Relaxed crystal structures

W2IrB7 (P-6m2), relaxed in r2SCAN:
{"group": "P-6m2", "cell": {"a": 2.942, "c": 12.172}, "sites": [["Ir", "1a", 0, 0, 0], ["W", "2h", "1/3", "2/3", 0.304], ["B", "2h", "1/3", "2/3", 0.1244], ["B", "2g", 0, 0, 0.1815], ["B", "2g", 0, 0, 0.4338], ["B", "1d", "1/3", "2/3", 0.5]]}

WB4 (P63/mmc), no spin, relaxed in r2SCAN:
{"group": "P6_3/mmc", "cell": {"a": 2.95, "c": 10.953}, "sites": [["W", "2c", "1/3", "2/3", 0.25], ["B", "4f", "1/3", "2/3", 0.4542], ["B", "4f", "1/3", "2/3", 0.6112]]}

W3Ir2B13 (P-6m2), relaxed in r2SCAN:
{"group": "P-6m2", "cell": {"a": 2.958, "c": 21.149}, "sites": [["W", "1a", 0, 0, 0], ["W", "2h", "1/3", "2/3", 0.2595], ["Ir", "2g", 0, 0, 0.4348], ["B", "2h", "1/3", "2/3", 0.0716], ["B", "2g", 0, 0, 0.1059], ["B", "2h", "1/3", "2/3", 0.1532], ["B", "2g", 0, 0, 0.1868], ["B", "2g", 0, 0, 0.3306], ["B", "2h", "1/3", "2/3", 0.3628], ["B", "1d", "1/3", "2/3", 0.5]]}

WIrB6 (R3m), relaxed in PBE:
{"group": "R3m", "cell": {"a": 5.246, "c": 9.484}, "sites": [["W", "3a", 0, 0, 0.1667], ["Ir", "3a", 0, 0, 0.7918], ["B", "18c", 0.3249, -0.0016, -0.0245]]}

GdHfB8 (Cmmm), relaxed in r2SCAN:
{"group": "Cmmm", "cell": {"a": 9.717, "b": 10.071, "c": 3.969}, "sites": [["Gd", "4g", 0.3158, 0, 0], ["Hf", "4i", 0, 0.1715, 0], ["B", "8m", 0.25, 0.25, 0.2013], ["B", "4h", 0.0886, 0, 0.5], ["B", "4j", 0, 0.4154, 0.5], ["B", "8q", 0.14, 0.3182, 0.5], ["B", "8q", 0.1784, 0.1441, 0.5]]}

WIrB6 (P3m1), no spin, relaxed in r2SCAN:
{"group": "P3m1", "cell": {"a": 2.973, "c": 9.08}, "sites": [["W", "1a", 0, 0, 0], ["Ir", "1b", "1/3", "2/3", 0.5921], ["B", "1b", "1/3", "2/3", 0.167], ["B", "1a", 0, 0, 0.2537], ["B", "1b", "1/3", "2/3", 0.3523], ["B", "1a", 0, 0, 0.4423], ["B", "1a", 0, 0, 0.7587], ["B", "1b", "1/3", "2/3", 0.8336]]}
